Relaxed crystal structures

Ag2CdO2 (P41212), relaxed in r2SCAN:
{"group": "P4_12_12", "cell": {"a": 6.159, "c": 8.554}, "sites": [["Ag", "8b", 0.253, 0.0045, 0.1243], ["Cd", "4a", 0.7726, 0.7726, 0], ["O", "8b", 0.3659, 0.2552, 0.2711]]}

NaAg4GaO4 (C2221), relaxed in r2SCAN:
{"group": "C222_1", "cell": {"a": 8.678, "b": 8.722, "c": 8.014}, "sites": [["Ag", "8c", 0.1316, 0.8879, 0.1289], ["Ag", "8c", 0.3649, 0.1432, 0.1362], ["Ga", "4a", 0.8042, 0, 0], ["Na", "4b", 0, 0.299, 0.25], ["O", "8c", 0.3044, 0.9671, 0.3044], ["O", "8c", 0.4324, 0.3284, 0.9814]]}
